Relaxed structures from a DFT study of N on Se's site beside N on Se's site across the layer in free-standing monolayer 2H-WSe2

They can include metastable forms and reference structures, such as a clean host or a free molecule. Learned potentials proposed many of the starting structures, and made any amorphous part.

A slab (N2Se70W36, charge -1, net moment 1 μB), relaxed in r2SCAN+rVV10:
108
Lattice="19.7951 0 0 -9.8975 17.143 0 0 0 19" pbc="T T F"
Se 3.223 1.916 7.836
Se 6.572 1.906 7.838
Se 9.898 1.905 7.84
Se 13.224 1.907 7.836
Se 16.573 1.916 7.835
Se -1.621 4.69 7.836
Se 1.622 4.69 7.837
Se 4.935 4.753 7.839
Se 8.243 4.758 7.838
Se 11.553 4.758 7.838
Se 14.861 4.754 7.837
Se -3.287 7.595 7.838
Se 0.001 7.591 7.836
Se 3.288 7.594 7.838
Se 6.593 7.616 7.839
Se 9.898 7.619 7.839
Se 13.203 7.616 7.838
Se -4.949 10.475 7.841
Se -1.649 10.467 7.84
Se 1.65 10.466 7.84
Se 4.95 10.475 7.84
Se 8.248 10.482 7.838
Se 11.548 10.482 7.838
Se -3.307 13.337 7.84
Se 0 13.333 7.839
Se 3.307 13.337 7.839
Se 9.898 13.349 7.838
Se -6.613 13.355 7.838
Se 6.614 13.354 7.837
Se -4.972 16.204 7.836
Se -1.657 16.194 7.839
Se 1.658 16.194 7.838
Se 4.973 16.203 7.834
Se -8.296 16.25 7.836
Se 8.297 16.25 7.835
N 0 1.904 8.402
W 3.272 0.015 9.5
W 6.581 0.003 9.501
W 9.898 0 9.5
W 13.215 0.003 9.499
W 16.524 0.015 9.498
W 0 0.176 9.499
W -1.496 2.768 9.499
W 1.497 2.769 9.5
W 4.914 2.856 9.501
W 8.236 2.852 9.501
W 11.56 2.852 9.5
W 14.882 2.856 9.499
W -3.281 5.684 9.5
W 0 5.682 9.5
W 3.282 5.684 9.501
W 6.591 5.709 9.501
W 9.898 5.71 9.501
W 13.205 5.709 9.5
W -4.938 8.562 9.501
W -1.644 8.554 9.501
W 1.645 8.554 9.501
W 4.939 8.562 9.501
W 8.245 8.572 9.501
W 11.551 8.573 9.501
W -6.601 11.441 9.501
W -3.299 11.428 9.501
W 0 11.424 9.501
W 3.3 11.428 9.501
W 6.601 11.441 9.5
W 9.898 11.437 9.501
W -8.264 14.316 9.5
W -4.96 14.298 9.501
W -1.653 14.287 9.501
W 1.654 14.287 9.5
W 4.961 14.298 9.499
W 8.265 14.315 9.499
N 0 1.904 10.597
Se 3.223 1.916 11.164
Se 6.572 1.906 11.164
Se 9.898 1.905 11.161
Se 13.224 1.906 11.162
Se 16.573 1.916 11.163
Se -1.622 4.689 11.164
Se 1.622 4.689 11.164
Se 4.935 4.753 11.163
Se 8.243 4.757 11.163
Se 11.553 4.757 11.163
Se 14.861 4.753 11.162
Se -3.287 7.594 11.164
Se 0 7.591 11.166
Se 3.288 7.594 11.164
Se 6.593 7.616 11.164
Se 9.898 7.618 11.163
Se 13.203 7.615 11.163
Se -4.949 10.475 11.162
Se -1.649 10.466 11.163
Se 1.65 10.467 11.162
Se 4.95 10.475 11.162
Se 8.248 10.482 11.163
Se 11.548 10.482 11.163
Se -3.307 13.338 11.162
Se 0.001 13.333 11.163
Se 3.308 13.338 11.161
Se 9.898 13.35 11.162
Se -6.614 13.355 11.164
Se 6.614 13.355 11.163
Se -4.972 16.204 11.166
Se -1.657 16.195 11.162
Se 1.658 16.195 11.161
Se 4.973 16.204 11.164
Se -8.297 16.25 11.164
Se 8.297 16.25 11.163

A slab (N2Se70W36, charge -1, net moment 1 μB), relaxed in r2SCAN+rVV10:
108
Lattice="19.7951 0 0 -9.8975 17.143 0 0 0 19" pbc="T T F"
Se 3.22 1.906 7.849
Se 6.575 1.902 7.84
Se 9.898 1.905 7.838
Se 13.221 1.902 7.838
Se 16.576 1.906 7.846
Se -1.611 4.691 7.848
Se 1.612 4.691 7.849
Se 4.926 4.748 7.84
Se 14.869 4.748 7.837
Se 8.241 4.757 7.84
Se 11.555 4.757 7.839
Se -3.285 7.599 7.839
Se 0.001 7.603 7.833
Se 3.286 7.599 7.84
Se 6.591 7.614 7.84
Se 9.898 7.618 7.839
Se 13.204 7.614 7.839
Se -4.949 10.475 7.839
Se -1.649 10.471 7.838
Se 1.65 10.47 7.839
Se 4.95 10.475 7.839
Se 8.248 10.483 7.839
Se 11.548 10.484 7.839
Se -3.303 13.335 7.838
Se 0 13.332 7.837
Se 3.303 13.335 7.838
Se -6.607 13.354 7.839
Se 6.609 13.353 7.838
Se 9.898 13.359 7.838
Se -4.962 16.198 7.832
Se -1.654 16.192 7.838
Se 1.654 16.192 7.837
Se 4.963 16.198 7.831
Se -8.289 16.257 7.848
Se 8.29 16.258 7.847
N 0.001 1.904 8.296
W 3.288 0.006 9.501
W 9.898 0 9.5
W 16.508 0.006 9.499
W 0.001 0.266 9.5
W -1.419 2.723 9.5
W 1.419 2.723 9.501
W 4.916 2.85 9.502
W 8.238 2.851 9.501
W 11.558 2.851 9.5
W 14.881 2.85 9.499
W -3.277 5.687 9.5
W 0 5.7 9.501
W 3.277 5.688 9.502
W 6.584 5.705 9.502
W 9.898 5.71 9.501
W 13.211 5.705 9.5
W -4.938 8.564 9.5
W -1.64 8.561 9.501
W 1.641 8.56 9.501
W 4.939 8.564 9.501
W 8.246 8.572 9.501
W 11.55 8.572 9.5
W -6.598 11.439 9.5
W -3.299 11.428 9.501
W 0 11.427 9.501
W 3.3 11.428 9.5
W 6.599 11.439 9.5
W 9.898 11.444 9.5
W -8.258 14.317 9.5
W -4.953 14.298 9.501
W -1.65 14.285 9.501
W 1.651 14.286 9.5
W 4.954 14.298 9.499
W 8.259 14.317 9.499
W -3.312 17.14 9.501
W 3.313 17.139 9.499
N 0 1.904 10.704
Se 3.22 1.906 11.154
Se 6.575 1.902 11.162
Se 9.898 1.905 11.162
Se 13.221 1.902 11.16
Se 16.576 1.906 11.152
Se -1.611 4.69 11.152
Se 1.611 4.691 11.153
Se 4.926 4.748 11.164
Se 14.869 4.748 11.162
Se 8.241 4.757 11.162
Se 11.555 4.757 11.161
Se -3.285 7.598 11.161
Se 0 7.603 11.169
Se 3.286 7.599 11.163
Se 6.592 7.614 11.163
Se 9.898 7.618 11.162
Se 13.204 7.614 11.161
Se -4.949 10.475 11.162
Se -1.649 10.471 11.163
Se 1.65 10.471 11.163
Se 4.95 10.476 11.163
Se 8.249 10.484 11.162
Se 11.547 10.484 11.162
Se -3.303 13.335 11.163
Se 0.001 13.333 11.164
Se 3.304 13.336 11.162
Se -6.608 13.354 11.162
Se 6.608 13.354 11.161
Se 9.898 13.359 11.161
Se -4.962 16.198 11.169
Se -1.653 16.192 11.163
Se 1.655 16.192 11.162
Se 4.963 16.198 11.168
Se -8.29 16.257 11.152
Se 8.29 16.258 11.151

A slab (N2Se70W36, charge -1, net moment 1 μB), relaxed in r2SCAN+rVV10:
108
Lattice="19.7951 0 0 -9.8975 17.143 0 0 0 19" pbc="T T F"
Se 3.25 1.914 7.814
Se 6.579 1.906 7.839
Se 9.897 1.905 7.841
Se 13.216 1.906 7.838
Se 16.545 1.914 7.814
Se -1.635 4.729 7.812
Se 1.635 4.728 7.813
Se 4.937 4.759 7.848
Se 8.244 4.758 7.837
Se 11.551 4.758 7.837
Se 14.858 4.759 7.847
Se -3.292 7.609 7.834
Se 0 7.598 7.847
Se 3.293 7.609 7.834
Se 6.594 7.615 7.837
Se 9.898 7.615 7.84
Se 13.201 7.616 7.837
Se -4.947 10.475 7.841
Se -1.648 10.472 7.838
Se 1.649 10.471 7.838
Se 4.947 10.475 7.84
Se 8.246 10.474 7.838
Se 11.549 10.474 7.838
Se -6.605 13.339 7.836
Se -3.303 13.336 7.838
Se 0 13.335 7.84
Se 3.303 13.336 7.837
Se 6.607 13.34 7.836
Se 9.898 13.332 7.842
Se -8.277 16.212 7.822
Se -4.975 16.202 7.849
Se -1.656 16.194 7.838
Se 1.656 16.194 7.837
Se 4.975 16.202 7.848
Se 8.279 16.213 7.822
N -0.001 1.905 8.736
W 0.002 0.002 9.5
W 3.256 0.028 9.5
W 6.588 0.002 9.5
W 13.207 0.002 9.5
W 16.538 0.028 9.499
W 4.915 2.844 9.5
W 14.88 2.845 9.5
W -1.647 2.873 9.5
W 1.646 2.872 9.5
W 8.238 2.856 9.5
W 11.557 2.856 9.5
W -3.271 5.708 9.5
W 0 5.672 9.5
W 3.272 5.707 9.5
W 6.597 5.713 9.5
W 9.898 5.707 9.5
W 13.198 5.713 9.5
W -4.942 8.564 9.501
W -1.652 8.564 9.501
W 1.652 8.564 9.5
W 4.943 8.564 9.5
W 8.244 8.567 9.5
W 11.551 8.567 9.5
W -6.599 11.432 9.501
W -3.296 11.429 9.501
W 0 11.426 9.5
W 3.296 11.429 9.5
W 6.599 11.432 9.5
W 9.898 11.426 9.5
W -8.252 14.294 9.5
W -4.956 14.285 9.501
W -1.653 14.288 9.5
W 1.654 14.289 9.5
W 4.957 14.285 9.5
W 8.253 14.295 9.5
W 0 17.141 9.5
N -0.001 1.905 10.264
Se 3.25 1.914 11.186
Se 6.579 1.906 11.162
Se 9.898 1.905 11.159
Se 13.216 1.906 11.161
Se 16.545 1.914 11.185
Se -1.636 4.728 11.188
Se 1.635 4.728 11.188
Se 4.937 4.758 11.153
Se 8.244 4.758 11.164
Se 11.551 4.758 11.164
Se 14.858 4.759 11.152
Se -3.292 7.609 11.167
Se 0 7.598 11.154
Se 3.293 7.609 11.167
Se 6.594 7.615 11.164
Se 9.898 7.615 11.161
Se 13.201 7.615 11.164
Se -4.947 10.475 11.161
Se -1.648 10.472 11.163
Se 1.649 10.472 11.163
Se 4.947 10.475 11.16
Se 8.246 10.474 11.163
Se 11.549 10.474 11.163
Se -6.606 13.34 11.165
Se -3.303 13.336 11.164
Se 0 13.335 11.161
Se 3.303 13.336 11.163
Se 6.607 13.34 11.164
Se 9.898 13.333 11.159
Se -8.278 16.212 11.179
Se -4.975 16.202 11.152
Se -1.656 16.194 11.163
Se 1.656 16.194 11.163
Se 4.975 16.202 11.152
Se 8.278 16.213 11.177

A slab (N2Se70W36, charge -1, net moment 1 μB), relaxed in HSE06:
108
Lattice="19.7233 0 0 -9.8616 17.0809 0 0 0 19" pbc="T T F"
Se 3.214 1.91 7.84
Se 6.548 1.9 7.841
Se 9.862 1.899 7.843
Se 13.175 1.9 7.84
Se 16.51 1.91 7.839
Se -1.617 4.675 7.839
Se 1.617 4.675 7.84
Se 4.918 4.737 7.841
Se 8.213 4.741 7.841
Se 11.51 4.741 7.841
Se 14.805 4.737 7.84
Se -3.276 7.568 7.841
Se 0 7.565 7.839
Se 3.277 7.568 7.841
Se 6.569 7.589 7.841
Se 9.862 7.591 7.842
Se 13.154 7.589 7.841
Se -4.932 10.438 7.843
Se -1.644 10.429 7.843
Se 1.644 10.429 7.843
Se 4.932 10.437 7.843
Se 8.218 10.444 7.841
Se 11.506 10.444 7.841
Se -6.59 13.306 7.841
Se -3.295 13.289 7.843
Se 0 13.285 7.842
Se 3.295 13.289 7.843
Se 6.59 13.306 7.841
Se 9.862 13.299 7.841
Se -4.953 16.145 7.839
Se -1.651 16.136 7.842
Se 1.651 16.136 7.842
Se 4.954 16.145 7.839
Se -8.265 16.189 7.84
Se 8.266 16.189 7.84
N 0 1.898 8.412
W 3.262 0.015 9.5
W 6.558 0.003 9.5
W 9.862 0.001 9.5
W 13.166 0.003 9.5
W 16.462 0.014 9.5
W 0 0.173 9.5
W -1.494 2.76 9.499
W 1.494 2.76 9.5
W 4.898 2.848 9.5
W 8.206 2.843 9.5
W 11.517 2.843 9.5
W 14.825 2.848 9.499
W -3.272 5.664 9.5
W 0 5.664 9.5
W 3.272 5.664 9.5
W 6.567 5.689 9.5
W 9.862 5.69 9.5
W 13.156 5.689 9.5
W -4.922 8.532 9.5
W -1.638 8.524 9.5
W 1.638 8.524 9.5
W 4.922 8.532 9.5
W 8.216 8.542 9.5
W 11.508 8.542 9.5
W -6.577 11.399 9.5
W -3.288 11.386 9.501
W 0 11.383 9.501
W 3.288 11.386 9.501
W 6.577 11.399 9.501
W 9.862 11.395 9.5
W -4.942 14.247 9.5
W -1.647 14.236 9.5
W 1.647 14.236 9.5
W 4.942 14.247 9.5
W -8.236 14.261 9.5
W 8.236 14.261 9.5
N 0 1.898 10.587
Se 3.213 1.91 11.16
Se 6.549 1.9 11.159
Se 9.862 1.899 11.157
Se 13.175 1.9 11.159
Se 16.51 1.91 11.159
Se -1.617 4.674 11.16
Se 1.617 4.675 11.16
Se 4.918 4.737 11.16
Se 8.214 4.741 11.159
Se 11.51 4.741 11.159
Se 14.805 4.737 11.159
Se -3.276 7.567 11.159
Se 0 7.565 11.161
Se 3.277 7.567 11.16
Se 6.569 7.589 11.159
Se 9.862 7.591 11.158
Se 13.154 7.589 11.159
Se -4.932 10.437 11.157
Se -1.644 10.429 11.158
Se 1.644 10.429 11.158
Se 4.932 10.437 11.158
Se 8.218 10.444 11.16
Se 11.506 10.444 11.159
Se -6.59 13.306 11.16
Se -3.295 13.289 11.158
Se 0 13.285 11.159
Se 3.295 13.289 11.158
Se 6.59 13.306 11.159
Se 9.862 13.3 11.16
Se -4.954 16.145 11.161
Se -1.651 16.137 11.158
Se 1.652 16.137 11.158
Se 4.954 16.145 11.161
Se -8.265 16.19 11.16
Se 8.265 16.19 11.16

A slab (N2Se70W36, charge -1, net moment 1 μB), relaxed in HSE06:
108
Lattice="19.7233 0 0 -9.8616 17.0809 0 0 0 19" pbc="T T F"
Se 6.551 1.896 7.843
Se 9.862 1.899 7.842
Se 13.173 1.896 7.843
Se 4.909 4.732 7.84
Se 8.211 4.741 7.842
Se 11.512 4.741 7.842
Se 14.814 4.732 7.84
Se -3.274 7.571 7.843
Se 0 7.579 7.834
Se 3.274 7.572 7.843
Se 6.568 7.587 7.842
Se 9.862 7.591 7.841
Se 13.156 7.587 7.842
Se -4.931 10.437 7.841
Se -1.643 10.434 7.841
Se 1.643 10.434 7.841
Se 4.932 10.438 7.842
Se 8.218 10.446 7.842
Se 11.505 10.446 7.842
Se -6.584 13.306 7.843
Se -3.291 13.287 7.841
Se 0 13.285 7.839
Se 3.291 13.287 7.841
Se 6.584 13.306 7.843
Se 9.862 13.311 7.84
Se -4.942 16.138 7.834
Se -1.647 16.134 7.841
Se 1.648 16.134 7.841
Se 4.942 16.138 7.834
Se 3.21 1.898 7.852
Se 16.514 1.898 7.852
Se -1.605 4.677 7.852
Se 1.606 4.677 7.853
Se -8.257 16.198 7.852
Se 8.257 16.198 7.853
N 0.001 1.897 8.303
W 3.28 0.004 9.5
W 9.862 0.001 9.5
W 16.444 0.004 9.5
W 0.001 0.265 9.5
W -1.415 2.714 9.5
W 1.415 2.714 9.5
W 4.898 2.843 9.5
W 8.208 2.842 9.5
W 11.515 2.842 9.5
W 14.826 2.843 9.5
W -3.268 5.666 9.5
W 0 5.685 9.5
W 3.267 5.667 9.5
W 6.56 5.685 9.5
W 9.862 5.691 9.5
W 13.163 5.685 9.5
W -4.921 8.534 9.5
W -1.635 8.531 9.5
W 1.635 8.531 9.5
W 4.922 8.534 9.5
W 8.216 8.542 9.5
W 11.508 8.542 9.5
W -6.575 11.398 9.5
W -3.288 11.387 9.5
W 0 11.386 9.5
W 3.288 11.387 9.5
W 6.575 11.398 9.5
W 9.862 11.403 9.5
W -4.934 14.246 9.5
W -1.644 14.234 9.5
W 1.644 14.234 9.5
W 4.935 14.246 9.5
W -8.23 14.264 9.5
W 8.23 14.264 9.5
W -3.299 17.078 9.5
W 3.3 17.078 9.5
N 0.001 1.897 10.697
Se 3.21 1.898 11.148
Se 16.514 1.898 11.148
Se -1.605 4.677 11.148
Se 1.605 4.677 11.147
Se -8.257 16.198 11.148
Se 8.257 16.198 11.147
Se 6.551 1.896 11.157
Se 9.862 1.899 11.159
Se 13.173 1.896 11.157
Se 4.909 4.732 11.16
Se 8.211 4.741 11.158
Se 11.512 4.741 11.158
Se 14.814 4.732 11.16
Se -3.274 7.571 11.157
Se 0 7.579 11.166
Se 3.274 7.572 11.157
Se 6.568 7.587 11.158
Se 9.862 7.591 11.159
Se 13.156 7.587 11.158
Se -4.931 10.437 11.158
Se -1.643 10.434 11.159
Se 1.643 10.434 11.159
Se 4.932 10.438 11.158
Se 8.218 10.446 11.158
Se 11.505 10.446 11.158
Se -6.584 13.306 11.157
Se -3.291 13.287 11.159
Se 0 13.285 11.161
Se 3.291 13.287 11.159
Se 6.584 13.306 11.157
Se 9.862 13.31 11.16
Se -4.942 16.138 11.166
Se -1.647 16.134 11.159
Se 1.648 16.134 11.159
Se 4.942 16.138 11.166

A slab (N2Se70W36, charge -2), relaxed in r2SCAN+rVV10:
108
Lattice="19.7951 0 0 -9.8975 17.143 0 0 0 19" pbc="T T F"
Se 3.209 1.916 7.844
Se 6.567 1.905 7.84
Se 9.897 1.904 7.839
Se 13.228 1.905 7.836
Se 16.587 1.916 7.841
Se -1.613 4.677 7.843
Se 1.615 4.677 7.845
Se 4.931 4.751 7.838
Se 8.241 4.756 7.84
Se 11.554 4.756 7.838
Se 14.865 4.751 7.834
Se -3.284 7.591 7.84
Se 0.001 7.589 7.837
Se 3.285 7.59 7.841
Se 6.591 7.615 7.841
Se 9.898 7.618 7.839
Se 13.205 7.615 7.839
Se -4.948 10.475 7.84
Se -1.649 10.466 7.841
Se 1.649 10.465 7.841
Se 4.949 10.474 7.84
Se 8.247 10.483 7.84
Se 11.549 10.484 7.839
Se -3.307 13.337 7.84
Se 0 13.332 7.838
Se 3.307 13.337 7.839
Se -6.614 13.359 7.839
Se 6.615 13.358 7.838
Se 9.898 13.353 7.835
Se -4.974 16.205 7.836
Se -1.658 16.194 7.839
Se 1.658 16.193 7.838
Se 4.975 16.204 7.833
Se -8.303 16.262 7.843
Se 8.305 16.262 7.842
N -0.001 1.905 8.288
W 3.273 0.014 9.501
W 6.58 0 9.501
W 9.898 -0.001 9.499
W 13.216 0 9.498
W 16.522 0.014 9.498
W 0 0.266 9.5
W -1.419 2.723 9.5
W 1.419 2.723 9.501
W 8.235 2.849 9.501
W 11.56 2.849 9.498
W 4.912 2.86 9.502
W 14.884 2.859 9.498
W 0 5.683 9.502
W 3.284 5.679 9.503
W 6.587 5.706 9.502
W 9.898 5.71 9.5
W 13.209 5.707 9.499
W 16.512 5.68 9.5
W -4.936 8.563 9.5
W -1.641 8.554 9.502
W 1.641 8.554 9.503
W 4.937 8.563 9.502
W 8.245 8.572 9.501
W 11.551 8.572 9.5
W -6.598 11.442 9.5
W -3.299 11.428 9.501
W 0 11.425 9.501
W 3.3 11.427 9.501
W 6.599 11.442 9.5
W 9.898 11.441 9.5
W -4.959 14.301 9.501
W -1.652 14.286 9.501
W 1.652 14.286 9.499
W 4.959 14.301 9.498
W 8.27 14.315 9.498
W 11.526 14.315 9.5
N -0.001 1.905 10.713
Se 3.208 1.916 11.158
Se 6.568 1.905 11.162
Se 9.899 1.904 11.16
Se 13.228 1.905 11.159
Se 16.586 1.915 11.156
Se -1.615 4.676 11.158
Se 1.615 4.676 11.159
Se 14.865 4.75 11.163
Se 4.931 4.75 11.167
Se 8.242 4.756 11.162
Se 11.555 4.755 11.16
Se -3.285 7.59 11.162
Se 0 7.588 11.167
Se 3.285 7.591 11.164
Se 6.592 7.615 11.162
Se 9.898 7.618 11.162
Se 13.205 7.614 11.161
Se -4.949 10.475 11.161
Se -1.649 10.466 11.162
Se 1.65 10.467 11.162
Se 4.95 10.476 11.162
Se 8.247 10.484 11.161
Se 11.548 10.484 11.161
Se -3.306 13.338 11.161
Se 0.001 13.333 11.163
Se 3.308 13.338 11.16
Se -6.615 13.359 11.162
Se 6.615 13.359 11.16
Se 9.898 13.353 11.164
Se -4.974 16.205 11.166
Se -1.657 16.194 11.161
Se 1.659 16.194 11.159
Se 4.975 16.205 11.163
Se -8.303 16.262 11.157
Se 8.303 16.262 11.156

A slab (N2Se70W36, charge -1, net moment 1 μB), relaxed in HSE06:
108
Lattice="19.7233 0 0 -9.8616 17.0809 0 0 0 19" pbc="T T F"
Se 3.245 1.912 7.828
Se 6.556 1.905 7.842
Se 9.863 1.899 7.844
Se 13.168 1.897 7.839
Se 16.489 1.901 7.821
Se -1.62 4.698 7.82
Se 1.646 4.74 7.812
Se 8.219 4.744 7.84
Se 11.513 4.741 7.84
Se 4.926 4.753 7.846
Se -3.277 7.576 7.839
Se 0.001 7.574 7.85
Se 3.285 7.597 7.834
Se 6.573 7.594 7.84
Se 9.865 7.589 7.842
Se 13.156 7.587 7.84
Se -4.932 10.436 7.844
Se -1.646 10.435 7.84
Se 1.639 10.439 7.84
Se 4.926 10.441 7.841
Se 8.216 10.438 7.841
Se 11.506 10.438 7.84
Se -6.59 13.297 7.842
Se -3.296 13.289 7.841
Se -0.005 13.288 7.842
Se 3.285 13.289 7.84
Se 6.569 13.284 7.834
Se 9.852 13.285 7.846
Se -4.955 16.146 7.847
Se -1.651 16.137 7.841
Se 1.646 16.135 7.84
Se 4.947 16.14 7.85
Se 8.223 16.132 7.812
Se -8.251 16.161 7.827
Se 14.808 4.735 7.851
N 0.032 1.879 8.756
W 3.254 0.019 9.5
W 6.563 0.004 9.5
W 9.861 -0.001 9.5
W 13.153 0.003 9.5
W 16.47 0.015 9.5
W -1.618 2.833 9.5
W 8.212 2.848 9.5
W 11.518 2.845 9.5
W 14.824 2.827 9.5
W 1.645 2.899 9.5
W 4.908 2.854 9.5
W -3.254 5.676 9.5
W 0.004 5.656 9.5
W 3.278 5.71 9.5
W 6.577 5.697 9.5
W 9.867 5.689 9.5
W 13.154 5.69 9.5
W -4.923 8.53 9.5
W -1.644 8.535 9.5
W 1.649 8.54 9.5
W 4.925 8.542 9.5
W 8.218 8.54 9.5
W 11.512 8.538 9.5
W -6.579 11.391 9.5
W -3.287 11.388 9.5
W -0.004 11.387 9.5
W 3.281 11.39 9.5
W 6.57 11.391 9.5
W 9.86 11.384 9.5
W -4.94 14.241 9.5
W -1.65 14.238 9.5
W 1.642 14.238 9.5
W 4.933 14.23 9.5
W 8.199 14.234 9.5
W 11.487 14.25 9.5
W 9.817 17.053 9.5
N 0.032 1.879 10.244
Se 14.808 4.735 11.149
Se 3.245 1.912 11.172
Se 6.556 1.905 11.157
Se 9.863 1.899 11.156
Se 13.168 1.897 11.161
Se 16.489 1.901 11.18
Se -1.62 4.698 11.18
Se 1.646 4.74 11.188
Se 8.219 4.744 11.16
Se 11.513 4.741 11.161
Se 4.926 4.753 11.154
Se -3.277 7.576 11.161
Se 0.001 7.574 11.15
Se 3.285 7.597 11.166
Se 6.573 7.594 11.159
Se 9.865 7.589 11.158
Se 13.156 7.587 11.161
Se -4.932 10.436 11.156
Se -1.646 10.435 11.16
Se 1.639 10.439 11.16
Se 4.926 10.441 11.159
Se 8.216 10.438 11.16
Se 11.506 10.438 11.16
Se -6.59 13.297 11.158
Se -3.296 13.289 11.159
Se -0.005 13.288 11.158
Se 3.285 13.289 11.16
Se 6.569 13.284 11.166
Se 9.852 13.285 11.154
Se -4.955 16.146 11.153
Se -1.652 16.137 11.159
Se 1.646 16.135 11.16
Se 4.947 16.14 11.151
Se 8.223 16.132 11.188
Se -8.251 16.161 11.173

A slab (N2Se70W36, charge -2), relaxed in HSE06:
108
Lattice="19.7233 0 0 -9.8616 17.0809 0 0 0 19" pbc="T T F"
Se 3.198 1.909 7.847
Se 6.544 1.9 7.843
Se 9.862 1.899 7.843
Se 13.18 1.9 7.842
Se 16.526 1.909 7.847
Se -1.609 4.662 7.847
Se 1.609 4.662 7.847
Se 4.915 4.735 7.839
Se 8.212 4.74 7.843
Se 11.512 4.74 7.843
Se 14.809 4.735 7.838
Se -3.273 7.564 7.843
Se 0 7.563 7.838
Se 3.274 7.563 7.843
Se 6.567 7.588 7.843
Se 9.862 7.591 7.843
Se 13.156 7.588 7.843
Se -4.931 10.438 7.844
Se -1.643 10.429 7.843
Se 1.643 10.429 7.843
Se 4.931 10.438 7.843
Se 8.217 10.446 7.843
Se 11.506 10.446 7.843
Se -6.591 13.311 7.843
Se -3.295 13.29 7.843
Se 0 13.285 7.842
Se 3.295 13.29 7.843
Se 6.592 13.311 7.842
Se 9.862 13.304 7.838
Se -4.955 16.146 7.838
Se -1.652 16.136 7.843
Se 1.652 16.136 7.843
Se 4.956 16.146 7.838
Se -8.273 16.203 7.847
Se 8.273 16.203 7.847
N 0 1.898 8.295
W 3.264 0.013 9.5
W 6.556 0.001 9.5
W 9.862 0 9.5
W 13.167 0.001 9.5
W 16.46 0.013 9.5
W 0 0.263 9.501
W -1.416 2.715 9.5
W 1.416 2.715 9.499
W 8.206 2.841 9.5
W 11.518 2.841 9.5
W 4.895 2.853 9.5
W 14.829 2.853 9.5
W 0 5.666 9.5
W 3.275 5.659 9.5
W 6.564 5.687 9.5
W 9.862 5.69 9.5
W 13.16 5.687 9.5
W 16.449 5.659 9.5
W -4.919 8.532 9.5
W -1.635 8.524 9.5
W 1.635 8.524 9.5
W 4.919 8.532 9.5
W 8.215 8.542 9.5
W 11.508 8.542 9.5
W -6.575 11.401 9.5
W -3.288 11.387 9.5
W 0 11.384 9.5
W 3.288 11.387 9.5
W 6.576 11.401 9.5
W 9.862 11.399 9.5
W -4.941 14.249 9.5
W -1.646 14.235 9.5
W 1.646 14.235 9.5
W 4.941 14.249 9.5
W 8.242 14.262 9.5
W 11.482 14.262 9.5
N 0 1.898 10.705
Se 3.198 1.909 11.153
Se 6.544 1.9 11.157
Se 9.862 1.898 11.157
Se 13.18 1.9 11.157
Se 16.525 1.909 11.153
Se -1.609 4.662 11.153
Se 1.609 4.661 11.153
Se 4.915 4.735 11.162
Se 8.212 4.74 11.158
Se 11.512 4.74 11.158
Se 14.809 4.735 11.162
Se -3.273 7.563 11.158
Se 0 7.563 11.162
Se 3.274 7.564 11.158
Se 6.567 7.588 11.158
Se 9.862 7.591 11.158
Se 13.156 7.588 11.158
Se -4.931 10.438 11.157
Se -1.643 10.429 11.157
Se 1.643 10.429 11.157
Se 4.932 10.438 11.157
Se 8.217 10.446 11.157
Se 11.506 10.446 11.158
Se -6.592 13.311 11.157
Se -3.295 13.29 11.157
Se 0 13.285 11.158
Se 3.295 13.29 11.157
Se 6.592 13.311 11.157
Se 9.862 13.304 11.161
Se -4.955 16.146 11.162
Se -1.652 16.136 11.157
Se 1.652 16.136 11.157
Se 4.955 16.146 11.162
Se -8.272 16.203 11.153
Se 8.272 16.203 11.153
